Relaxed structures: amorphous SiO2/HfO2 with an oxide layer of 50% Nb and 50% Sr

Each slab has the added oxide between SiO2 below and HfO2 above. Learned potentials melted, quenched and relaxed it. DFT then relaxed only its middle, for up to 12 steps.

A slab (Hf24Nb4O110Si24Sr4), relaxed in r2SCAN:
166
Lattice="10.5 0 0 0 10.5 0 0 0 29" pbc="T T F"
O 4.976 3.59 5.058
O 7.311 4.863 5.109
O 5.118 6.359 5.118
O 6.064 8.851 5.17
O 5.819 0.955 5.259
O 8.28 0.032 5.39
O 0.345 1.408 5.436
O 8.697 2.614 5.364
O 3.318 1.573 5.536
Si 5.746 4.946 5.574
Si 4.845 2.131 5.809
Si 5.002 7.804 5.847
O 3.46 8.271 5.773
Si 6.719 10.214 5.794
Si 9.296 1.217 5.94
Si 8.514 4.124 5.921
O 9.864 5.05 5.867
Si 1.825 1.175 6.114
O 1.703 10.051 6.119
O 1.164 7.209 6.325
Si 2.095 8.552 6.599
Si 0.31 5.913 6.899
O 5.679 4.941 7.207
O 5.481 2.404 7.32
O 1.847 2.175 7.402
O 7.958 3.794 7.418
O 5.318 7.782 7.447
O 6.62 9.999 7.432
O 9.252 0.925 7.569
O 1.253 4.799 7.631
Si 6.4 3.652 7.891
O 9.771 6.56 7.924
O 2.117 8.838 8.198
Si 1.799 3.466 8.38
Si 5.643 9.071 8.381
O 8.858 8.914 8.598
O 3.337 3.914 8.66
O 4.357 10.012 8.699
Si 9.014 0.014 8.875
Si 9.211 7.42 9.171
Si 3.066 9.375 9.413
O 5.888 3.658 9.463
O 6.287 8.723 9.745
O 7.822 0.691 9.767
O 1.274 2.798 9.776
O 10.332 0.136 9.851
Si 4.325 3.906 9.935
O 7.856 6.921 9.888
O 2.51 0.231 10.151
O 10.325 7.462 10.379
O 3.501 8.098 10.363
Si 2.244 1.771 10.646
O 4.263 5.401 10.582
O 3.618 2.668 10.876
Si 7.095 8.007 10.983
Si 4.229 6.892 11.258
Si 7.596 0.64 11.381
Si 10.473 0.254 11.452
O 5.758 7.315 11.724
O 7.08 9.665 11.78
O 1.181 1.339 11.886
O 6.646 1.835 11.929
Si 9.978 7.805 11.948
O 9.114 0.949 12.038
O 8.365 7.716 12.151
O 0.142 9.31 12.158
O 3.346 6.713 12.593
O 0.178 6.804 13.01
Si 6.197 2.094 13.483
Hf 1.869 6.013 13.682
O 5.549 3.59 13.883
O 1.546 4.167 13.895
O 5.211 0.987 14.028
Sr 6.459 8.574 14.011
Sr 0.114 2.349 14.079
O 7.666 2.181 14.27
O 6.793 6.016 14.497
O 8.72 9.568 14.558
Si 5.841 4.84 14.95
O 4.356 5.31 15.511
O 2.065 6.841 15.472
O 4.73 8.142 15.665
O 9.316 3.709 15.781
Sr 8.871 6.102 15.767
Sr 4.152 2.078 15.856
Nb 8.052 2.387 16.124
O 1.711 1.104 16.279
O 6.523 4.064 16.282
Nb 8.982 9.487 16.292
O 9.378 0.998 16.373
Nb 3.685 6.978 16.441
O 7.482 8.2 16.413
O 6.506 1.179 16.538
O 10.28 8.149 16.568
O 2.912 8.558 17.657
Nb 1.144 1.195 17.959
O 2.45 2.932 18.045
O 5.035 6.388 18.022
O 7.734 2.759 18.143
O 2.399 6.063 18.083
O 7.606 6.099 18.079
O 7.957 9.913 18.103
O 10.476 2.749 18.238
O 10.37 6.05 18.201
Hf 6.588 7.998 18.234
O 5.139 2.673 18.25
Hf 1.069 7.849 18.267
O 5.341 9.675 18.281
O 0.292 9.912 18.288
Hf 6.428 4.438 18.427
Hf 6.417 0.927 18.535
Hf 1.201 4.458 18.655
O 2.631 0.736 19.188
Hf 3.771 9.488 19.578
Hf 3.743 2.667 19.665
Hf 3.736 6.249 19.732
Hf 8.95 6.198 19.686
Hf 9.201 9.816 19.732
Hf 9.038 2.685 19.767
O 7.886 8.003 19.765
O 7.83 4.44 19.946
O 7.851 0.992 20.014
O 5.103 4.513 20.046
O 2.498 7.913 19.988
O 10.363 7.964 20.036
O 2.583 4.456 20.085
O 5.102 7.885 20.13
O 4.997 0.955 20.16
O 10.379 1.033 20.186
O 10.356 4.438 20.201
O 3.952 2.708 21.82
O 9.203 2.704 21.819
O 3.954 6.201 21.815
O 9.202 6.206 21.815
O 3.952 9.717 21.812
O 9.2 9.716 21.811
O 1.227 2.706 22.018
O 6.478 2.703 22.009
O 1.224 6.203 22.012
O 6.476 6.199 22.015
O 1.225 9.708 22.008
O 6.474 9.703 22.012
Hf 0.109 0.956 22.303
Hf 5.359 0.954 22.301
Hf 5.359 4.45 22.306
Hf 0.111 4.453 22.306
Hf 0.112 7.956 22.299
Hf 5.365 7.951 22.302
Hf 2.696 2.705 23.406
Hf 7.942 2.701 23.401
Hf 2.697 6.203 23.397
Hf 7.947 6.2 23.4
Hf 2.696 9.708 23.396
Hf 7.947 9.705 23.397
O 1.543 0.953 23.83
O 3.985 0.956 23.774
O 6.792 0.954 23.826
O 9.234 0.953 23.776
O 6.795 4.449 23.831
O 1.546 4.457 23.832
O 3.987 4.455 23.778
O 9.235 4.455 23.775
O 1.55 7.956 23.82
O 3.989 7.957 23.767
O 6.8 7.951 23.827
O 9.239 7.957 23.768

A slab (Hf24Nb4O110Si24Sr4), relaxed in r2SCAN:
166
Lattice="10.5 0 0 0 10.5 0 0 0 30" pbc="T T F"
O 4.485 0.013 5.059
O 4.401 7.62 5.122
O 4.502 2.638 5.605
O 2.312 8.982 5.699
Si 3.951 9.093 5.658
O 3.802 5.15 5.801
Si 5.057 1.201 6.056
O 6.688 1.162 6.221
O 2.048 3.235 6.433
Si 3.596 3.694 6.449
Si 4.222 6.594 6.402
O 0.42 6.954 6.836
Si 1.615 8.083 6.908
O 8.996 0.065 7.108
O 10.227 4.294 7.059
O 5.656 6.439 7.145
O 4.698 9.013 7.122
O 8.428 6.353 7.334
O 2.917 7.122 7.317
Si 7.608 0.792 7.537
Si 0.862 3.185 7.534
O 4.47 0.941 7.573
Si 9.959 5.845 7.575
O 0.477 1.61 7.716
O 0.916 9.347 7.709
Si 10.395 0.1 7.97
O 4.059 3.789 7.997
Si 6.963 6.134 8.037
O 6.933 4.547 8.327
Si 5.059 10.08 8.269
O 8.03 2.126 8.408
O 6.671 10.283 8.436
O 1.39 3.783 8.96
O 10.323 6.028 9.133
Si 2.957 3.24 9.233
Si 7.426 3.356 9.277
O 6.791 6.976 9.406
O 0.088 0.131 9.623
O 4.246 9.94 9.644
O 2.547 1.688 9.723
O 6.149 2.792 10.147
O 8.673 3.839 10.197
Si 1.197 1.031 10.483
O 3.674 3.924 10.512
Si 0.228 6.286 10.658
O 1.645 7.039 10.796
O 0.3 2.323 10.865
O 4.304 6.735 10.89
Si 5.993 6.904 10.881
Si 5.259 3.876 10.998
O 6.122 5.184 10.959
O 5.909 8.613 11.034
Si 4.637 9.528 11.162
Si 9.845 3.548 11.26
O 0.358 4.826 11.413
O 9.489 7.049 11.361
Si 2.996 7.192 11.728
O 1.445 0.317 11.912
O 3.312 8.838 11.879
O 5.056 0.25 12.159
O 6.916 7.008 12.319
O 4.995 3.353 12.515
Si 8.481 6.788 12.613
O 9.296 3.032 12.657
Sr 2.422 3.962 12.996
Sr 9.654 0.752 13.073
O 2.791 6.417 13.111
O 8.655 5.381 13.292
Nb 5.345 1.689 13.398
O 7.173 1.716 13.44
O 3.212 1.54 13.575
O 8.824 8.044 13.63
Nb 2.47 10.18 13.773
O 0.961 8.759 13.884
Hf 8.19 3.678 14.271
O 3.788 9.154 14.52
Sr 6.373 8.544 14.623
Si 10.046 8.482 14.649
O 6.36 4.063 14.935
O 1.326 3.1 15.041
O 3.701 4.068 15.122
O 9.475 9.914 15.092
O 5.028 1.476 15.219
O 1.778 0.421 15.283
O 9.199 2.171 15.26
Sr 2.356 6.969 15.542
O 9.203 4.631 15.711
Hf 2.993 2.141 15.821
O 10.264 7.38 15.788
Si 5.095 4.248 15.926
O 6.875 10.429 16.068
O 7.393 7.051 16.278
Hf 8.7 0.608 16.517
Hf 0.159 3.354 16.581
O 5.077 5.8 16.554
O 0.872 5.466 16.983
O 5.035 3.155 17.104
Nb 9.311 6.074 17.059
O 3.661 0.907 17.325
Hf 5.693 1.105 17.293
Si 6.446 6.278 17.35
O 10.209 1.661 17.573
O 7.507 2.011 17.687
O 2.072 2.955 17.677
O 7.41 5.025 17.714
O 9.215 9.823 18.012
O 9.716 4.467 18.313
O 8.913 7.239 18.388
O 2.034 7.477 18.43
O 1.771 0.014 18.603
O 6.087 7.004 18.749
O 6.518 10.035 18.666
Hf 7.878 3.444 18.996
Hf 1.355 5.456 19.015
Hf 2.953 1.746 19.144
Hf 10.303 0.593 19.272
O 5.03 1.492 19.286
O 4.23 8.818 19.302
Hf 8 8.792 19.352
Nb 2.252 8.93 19.544
O 9.267 2.376 20.013
O 3.314 5.604 20.038
O 0.11 6.349 20.099
Hf 4.724 7.047 20.303
Hf 5.33 10.3 20.293
O 6.516 3.572 20.379
O 1.164 3.954 20.368
O 0.605 9.133 20.42
O 8.805 10.316 20.443
O 1.133 1.352 20.684
O 3.353 0.173 20.84
O 3.615 2.868 20.805
O 6.365 8.661 20.904
O 8.775 7.875 21.183
O 3.119 8.021 21.347
Hf 10.4 2.777 21.64
Hf 2.6 4.444 21.763
Hf 5.327 2.838 21.93
Hf 10.065 6.334 21.999
O 5.721 6.539 21.993
Hf 9.888 9.658 22.099
O 6.093 0.674 22.176
O 1.548 6.044 22.32
Hf 2.452 0.953 22.555
O 9.642 4.378 22.602
Hf 7.314 7.996 22.637
O 9.6 1.21 22.698
O 1.699 2.881 22.728
O 4.333 4.505 22.83
O 7.121 3.085 22.893
O 1.166 10.008 22.859
O 0.08 7.919 23.107
Hf 2.171 8.077 23.111
O 8.377 6.418 23.343
O 8.256 9.676 23.254
O 4.168 1.696 23.379
Hf 7.89 1.334 23.814
O 3.288 9.81 23.811
Hf 5.207 10.261 23.793
Hf 4.975 6.218 23.853
Hf 8.014 4.461 24.028
O 5.773 8.289 23.963
O 3.221 6.95 24.355
O 6.36 5.22 24.827
O 8.612 2.805 24.932
O 6.447 0.642 24.983

A slab (Hf24Nb4O110Si24Sr4), relaxed in r2SCAN:
166
Lattice="10.5 0 0 0 10.5 0 0 0 30" pbc="T T F"
O 0.985 2.749 5.45
O 1.237 5.369 5.577
O 4.037 5.784 5.648
O 2.121 0.061 5.824
O 10.129 0.573 5.825
O 2.299 7.861 5.802
O 9.185 4.072 6.033
Si 0.334 4.105 6.148
O 6.572 4.59 6.136
Si 2.515 6.272 6.125
O 8.583 8.67 6.13
Si 1.067 1.28 6.16
O 7.373 2.01 6.212
O 6.233 7.219 6.196
Si 5.492 5.781 6.462
Si 7.741 3.559 6.664
Si 1.964 9.177 6.699
Si 9.562 9.841 6.738
O 6.373 9.893 6.669
Si 7.108 8.425 6.829
Si 7.122 0.737 7.228
O 0.416 9.106 7.249
O 1.441 1.63 7.728
O 0.587 4.054 7.748
O 2.531 6.176 7.743
O 8.574 0.166 7.755
O 5.068 5.57 8.023
O 2.905 9.26 8.025
O 7.752 3.458 8.32
O 3.155 3.699 8.293
O 7.347 8.009 8.388
O 6.284 1.317 8.484
Si 1.657 3.068 8.465
Si 3.575 5.255 8.577
Si 7.044 2.475 9.373
Si 2.56 9.375 9.623
Si 7.761 8.165 9.922
O 1.474 2.665 10.028
O 0.981 9.262 9.96
O 2.974 0.356 10.12
O 3.329 5.616 10.132
O 9.325 7.861 10.162
O 8.103 1.705 10.348
O 6.013 3.258 10.34
O 3.313 8.219 10.503
O 7.381 9.637 10.487
O 6.884 7.054 10.661
Si 2.407 1.659 10.9
Si 0.183 8.242 10.937
Si 2.769 6.782 11.131
O 1.135 6.937 11.133
Si 7.543 0.51 11.299
O 3.75 2.418 11.31
Si 5.308 2.545 11.613
O 6.023 1.022 11.738
Si 6.716 6.848 12.244
O 1.672 1.214 12.262
O 10.374 8.989 12.345
O 6.607 5.252 12.473
O 8.462 0.287 12.591
O 3.234 6.391 12.631
O 5.468 7.741 12.747
O 5.344 3.139 13.08
O 8.007 7.371 13.063
Si 9.579 9.921 13.405
Sr 4.555 0.037 13.594
Si 1.409 1.421 13.86
O 3.042 8.727 13.967
Nb 4.117 7.318 14.115
O 0.108 0.456 14.169
O 0.924 2.964 14.19
Nb 6.504 4.34 14.152
O 7.462 2.553 14.462
O 0.035 6.978 14.613
O 8.129 5.254 14.694
O 8.908 9.178 14.675
O 2.672 1.089 14.78
O 5.374 5.654 14.837
Nb 8.69 7.089 14.852
O 5.492 8.63 15.186
O 5.899 0.637 15.755
Si 6.76 2.091 15.829
O 3.202 6.709 15.78
O 5.664 3.258 16.034
Nb 1.125 3.635 15.973
Hf 1.295 7.051 16.117
Si 5.854 9.572 16.433
O 2.821 3.642 16.535
O 0.56 5.286 16.631
O 8.153 7.199 16.631
Sr 9.537 0.088 16.701
O 7.847 2.038 17.008
Sr 3.744 1.449 17.114
O 0.306 2.444 17.092
Sr 4.689 5.137 17.146
O 0.669 8.553 17.106
O 7.201 9.439 17.286
O 4.595 9.508 17.477
Hf 7.8 7.949 18.572
O 2.395 6.915 18.729
O 5.811 1.542 18.788
O 9.542 6.78 18.841
O 5.758 7.152 18.765
O 9.353 9.257 18.828
O 2.143 1.709 18.917
Hf 7.508 2.646 18.924
O 9.323 1.35 18.981
Hf 3.962 8.33 19.018
O 2.289 9.484 18.959
O 6.575 4.412 19.074
Hf 0.394 2.686 19.223
Hf 0.623 8.296 19.183
O 9.098 3.835 19.587
O 4.056 4.728 19.753
O 0.945 4.492 19.979
O 7.293 9.55 20.192
Hf 5.77 5.743 20.304
Hf 9.116 0.044 20.45
Hf 2.357 0.437 20.427
Hf 9.543 5.592 20.382
Hf 2.485 5.68 20.383
O 4.256 9.654 20.422
Hf 5.753 0.492 20.453
O 7.676 6.609 20.716
O 0.498 9.7 20.664
O 7.546 1.666 20.856
O 0.659 6.93 20.879
O 4.094 7.036 20.872
O 4.05 1.603 20.984
O 0.608 1.725 20.955
O 2.342 0.485 22.54
O 5.851 0.489 22.538
O 9.352 0.488 22.534
O 2.34 5.737 22.542
O 5.849 5.742 22.538
O 9.346 5.741 22.545
O 2.345 3.009 22.74
O 5.847 3.013 22.73
O 9.345 3.016 22.732
O 2.354 8.262 22.737
O 5.854 8.265 22.729
O 9.357 8.263 22.737
Hf 0.593 1.895 23.023
Hf 4.097 1.898 23.026
Hf 7.599 1.897 23.019
Hf 0.603 7.146 23.03
Hf 4.103 7.148 23.024
Hf 7.603 7.148 23.025
Hf 2.345 4.481 24.125
Hf 5.848 4.482 24.119
Hf 9.346 4.481 24.125
Hf 2.355 9.731 24.126
Hf 5.856 9.73 24.12
Hf 9.356 9.734 24.121
O 0.598 0.52 24.495
O 4.1 0.522 24.494
O 7.608 0.522 24.489
O 7.595 3.332 24.548
O 0.597 5.77 24.502
O 4.096 5.772 24.492
O 7.594 5.774 24.497
O 0.592 3.329 24.552
O 4.099 3.333 24.55
O 0.608 8.578 24.558
O 4.11 8.581 24.552
O 7.603 8.581 24.55

A slab (Hf24Nb4O110Si24Sr4), relaxed in r2SCAN:
166
Lattice="10.5 0 0 0 10.5 0 0 0 29" pbc="T T F"
O 5.09 1.649 5.042
O 3.092 10.142 5.025
O 2.459 2.173 5.058
O 7.808 2.2 5.307
O 2.63 7.328 5.332
Si 3.602 1.123 5.528
O 10.441 2.784 5.622
O 6.095 4.151 5.569
O 2.141 4.635 5.715
O 9.418 0.23 5.786
Si 6.279 2.517 5.759
O 0.182 6.115 5.778
Si 3.26 8.761 5.875
Si 1.507 3.139 5.954
Si 9.194 1.832 6.084
Si 1.749 6.162 6.108
O 4.846 8.746 6.098
O 8.343 5.433 6.215
O 9.32 8.074 6.342
O 6.265 6.781 6.514
Si 6.777 5.261 6.559
O 7.219 9.412 6.637
Si 9.443 6.507 6.714
Si 8.832 9.543 6.738
Si 6.088 8.315 7.005
O 3.617 1.126 7.158
O 6.202 2.205 7.358
O 2.619 8.9 7.353
O 1.699 2.822 7.549
O 8.988 1.961 7.708
O 1.749 6.509 7.715
O 6.53 4.688 8.059
Si 3.077 2.262 8.185
O 9.324 9.931 8.237
O 4.138 3.494 8.286
O 9.465 6.393 8.345
Si 5.746 3.326 8.436
Si 2.61 7.685 8.427
O 5.972 8.357 8.637
O 3.969 6.852 8.741
Si 9.378 0.908 8.9
O 0.366 1.097 9.498
O 2.987 1.394 9.488
Si 5.163 7.519 9.783
O 1.94 8.208 9.787
O 5.863 2.749 9.927
O 8.273 1.065 10.045
Sr 2.303 5.061 9.997
Si 9.313 6.241 9.993
O 5.761 6.092 10.306
Si 1.677 1.224 10.417
O 8.182 5.132 10.454
O 8.626 7.61 10.631
O 0.214 5.899 10.671
O 4.769 8.474 10.955
O 1.715 2.712 11.073
Si 6.836 5.43 11.32
Si 1.635 8.885 11.288
O 0.021 9.156 11.33
O 2.098 10.469 11.325
Si 5.692 2.673 11.544
Si 8.211 0.948 11.664
Si 9.114 8.603 11.817
O 6.677 1.463 12.05
O 6.249 4.093 12.024
O 8.059 9.839 12.027
O 4.182 2.397 12.124
O 9.577 1.645 12.181
O 2.756 4.671 12.313
Si 2.661 3.087 12.409
O 2.139 8 12.473
O 7.001 6.389 12.602
Sr 5.361 9.589 12.938
Sr 0.939 6.092 13.144
O 9.261 7.877 13.302
O 1.736 2.449 13.551
Nb 10.369 1.769 14.021
O 9.065 5.143 14.046
Nb 7.815 6.906 14.232
O 8.462 1.335 14.366
O 0.459 0.209 14.525
O 6.604 8.16 14.504
O 5.918 0.693 15.119
O 10.349 3.108 15.443
Si 7.504 1.005 15.62
O 0.56 6.081 15.643
Nb 9.732 4.886 15.791
O 8.128 6.304 16.073
Sr 10.48 9.069 16.174
O 3.336 10.024 16.316
O 8.089 10.16 16.343
O 3.63 2.494 16.388
Nb 4.512 0.882 16.498
O 7.427 2.366 16.501
O 9.217 4.566 17.734
O 0.866 0.34 17.912
O 5.894 0.555 17.893
O 9.102 8.109 17.993
O 1.422 4.612 18.056
O 3.932 4.74 18.051
O 1.293 7.966 18.061
O 3.804 7.972 18.13
O 6.574 7.993 18.135
O 6.693 4.657 18.167
Hf 2.808 3.05 18.269
Hf 7.851 6.383 18.298
O 3.461 1.046 18.383
Hf 7.912 2.942 18.362
Hf 2.571 9.668 18.439
Hf 7.816 9.724 18.379
O 8.682 1.064 18.458
Hf 2.699 6.324 18.528
Hf 10.405 0.96 19.57
Hf 0.078 4.533 19.576
Hf 5.306 4.616 19.63
Hf 10.452 8.027 19.63
Hf 5.083 0.992 19.734
O 9.363 6.228 19.697
Hf 5.227 8.04 19.652
O 4.15 2.909 19.789
O 9.421 2.939 19.772
O 1.429 2.698 19.881
O 4.046 9.723 19.937
O 9.318 9.694 19.899
O 6.628 2.68 19.961
O 4.105 6.293 20.002
O 1.402 6.283 20.094
O 6.669 6.321 20.081
O 1.375 9.7 20.119
O 6.585 9.819 20.08
O 0.269 1.018 21.735
O 5.518 1.013 21.747
O 0.264 4.514 21.735
O 5.514 4.508 21.749
O 0.266 8.016 21.737
O 5.515 8.004 21.748
O 2.798 1.013 21.931
O 8.046 1.011 21.94
O 2.794 4.517 21.933
O 8.041 4.508 21.948
O 2.795 8.015 21.933
O 8.044 8.01 21.943
Hf 1.68 2.764 22.214
Hf 6.929 2.758 22.235
Hf 1.679 6.265 22.216
Hf 6.929 6.259 22.235
Hf 1.681 9.765 22.217
Hf 6.932 9.76 22.23
Hf 4.264 1.011 23.327
Hf 9.521 1.012 23.326
Hf 4.262 4.512 23.329
Hf 9.521 4.509 23.327
Hf 4.263 8.011 23.329
Hf 9.519 8.011 23.327
O 0.317 2.764 23.692
O 3.117 2.764 23.744
O 5.559 2.759 23.707
O 0.315 6.263 23.693
O 3.117 6.266 23.748
O 5.56 6.257 23.707
O 0.315 9.767 23.692
O 5.559 9.761 23.698
O 8.374 2.758 23.76
O 8.375 6.263 23.757
O 3.116 9.763 23.751
O 8.373 9.763 23.757

A slab (Hf24Nb4O110Si24Sr4), relaxed in r2SCAN:
166
Lattice="10.5 0 0 0 10.5 0 0 0 29" pbc="T T F"
O 4.387 8.602 5.014
O 2.157 7.042 5.154
O 7.006 9.18 5.179
O 1.742 9.541 5.232
O 4.971 0.527 5.424
O 9.665 8.575 5.441
Si 2.89 8.423 5.589
Si 5.517 9.542 5.731
O 10.315 5.756 5.834
O 5.868 2.868 5.868
O 2.182 4.626 5.894
O 7.888 6.806 5.938
O 10.125 0.453 5.962
O 8.047 4.34 6.038
Si 8.16 8.385 6.013
Si 1.388 6 6.131
Si 0.329 9.527 6.051
O 3.144 2.26 6.177
Si 4.702 1.822 6.335
O 0.4 2.81 6.352
Si 8.85 5.644 6.502
Si 1.938 3.24 6.656
Si 7.188 3.207 6.76
Si 9.874 1.693 6.933
O 8.286 2.009 6.916
O 3.113 8.473 7.206
O 5.635 9.435 7.344
O 8.072 8.752 7.607
O 0.643 9.047 7.589
O 1.496 6.551 7.663
O 4.987 1.571 7.928
O 8.966 5.626 8.126
Si 1.843 8.073 8.13
O 1.97 3.516 8.241
O 6.578 3.609 8.23
O 10.328 1.296 8.418
Si 6.776 9.222 8.471
Si 5.456 2.68 9.045
O 7.397 0.083 9.152
Si 2.38 3.17 9.743
Si 8.747 6.227 9.651
O 2.231 7.89 9.687
O 6.147 8.448 9.692
O 4.035 3.083 9.763
Si 0.073 1.09 9.982
O 7.152 6.101 9.957
O 9.269 7.772 9.992
O 1.49 1.865 10.284
O 6.401 2.18 10.263
Si 7.553 1.063 10.402
O 0.197 10.03 10.405
O 1.853 4.462 10.492
O 4.517 6.717 10.496
O 9.104 1.608 10.638
Si 6.098 7.132 10.671
O 9.532 5.319 10.755
Si 3.085 7.312 10.982
Si 10.07 8.694 11.115
O 7.136 0.387 11.823
Nb 0.659 5.172 11.825
O 2.486 6.158 12.031
O 0.525 7.75 11.964
O 6.5 7.533 12.141
O 3.1 8.508 12.064
O 9.066 9.294 12.283
O 0.343 3.595 12.491
Sr 5.051 9.615 12.681
Si 8.089 10.335 13.048
Sr 8.565 3.179 13.164
O 6.158 3.017 13.36
O 0.268 5.98 13.644
Hf 2.054 7.423 13.669
Sr 8.435 7.247 13.806
O 8.61 0.989 14.008
O 7.089 9.539 14.053
O 4.366 0.892 14.229
O 4.118 7.895 14.428
Nb 5.21 2.461 14.748
O 8.602 4.875 14.886
O 1.379 8.753 15.008
O 2.171 5.988 15.1
O 3.693 3.521 15.221
O 6.577 6.561 15.153
O 0.341 3.03 15.358
O 9.274 9.304 15.411
Si 5.293 7.484 15.471
Hf 0.19 5.085 15.634
Hf 7.594 10.417 15.918
O 0.891 0.467 16.015
Si 0.268 9.427 15.97
O 6.247 1.433 16.11
O 6.11 4.011 16.167
O 5.808 8.893 16.192
Sr 3.454 10.172 16.153
Si 0.093 1.844 16.4
Hf 3.357 5.051 16.402
O 9.744 6.732 16.397
Nb 7.617 5.138 16.538
O 9.015 1.427 16.709
O 4.594 6.708 16.764
O 9.358 4.288 17.161
O 1.53 4.88 17.314
O 0.24 8.904 17.515
O 7.549 6.801 17.716
O 7.713 9.416 17.8
O 0.539 2.24 17.949
O 4.135 4.207 18.044
Hf 5.674 2.835 18.114
Nb 9.36 7.656 18.125
O 4.356 1.285 18.162
Hf 5.859 8.085 18.243
O 7.311 4.102 18.27
O 4.025 9.008 18.268
Hf 8.814 2.75 18.481
O 7.137 1.537 18.834
O 10.152 6.379 19.108
Hf 0.972 4.85 19.328
O 5.513 6.693 19.547
Hf 4.134 10.45 19.542
O 2.207 0.136 19.722
O 9.49 0.997 19.703
Hf 7.903 10.305 19.654
Hf 4.331 5.207 19.763
O 2.498 5.962 19.764
Hf 0.9 1.547 19.867
O 9.093 8.664 19.902
O 5.984 9.38 19.918
O 9.844 3.531 20
O 2.113 3.221 20.09
O 5.505 3.472 20.061
O 0.619 4.824 21.726
O 4.12 4.825 21.727
O 7.622 4.822 21.727
O 0.627 10.075 21.722
O 4.126 10.07 21.723
O 7.621 10.074 21.725
O 0.62 2.299 21.92
O 4.123 2.297 21.913
O 7.618 2.296 21.918
O 0.617 7.548 21.921
O 4.12 7.545 21.923
O 7.625 7.543 21.915
Hf 2.371 3.414 22.206
Hf 5.869 3.416 22.208
Hf 9.369 3.414 22.208
Hf 2.37 8.661 22.206
Hf 5.873 8.662 22.207
Hf 9.37 8.664 22.206
Hf 0.622 0.826 23.306
Hf 4.123 0.826 23.304
Hf 7.619 0.828 23.309
Hf 0.616 6.076 23.311
Hf 4.117 6.076 23.313
Hf 7.621 6.078 23.31
O 2.374 1.972 23.73
O 5.868 1.977 23.736
O 9.368 1.977 23.735
O 2.368 4.78 23.682
O 5.867 4.784 23.683
O 9.368 4.784 23.682
O 2.364 7.223 23.735
O 5.873 7.225 23.734
O 9.366 7.228 23.741
O 2.375 10.03 23.677
O 5.874 10.033 23.679
O 9.374 10.037 23.674
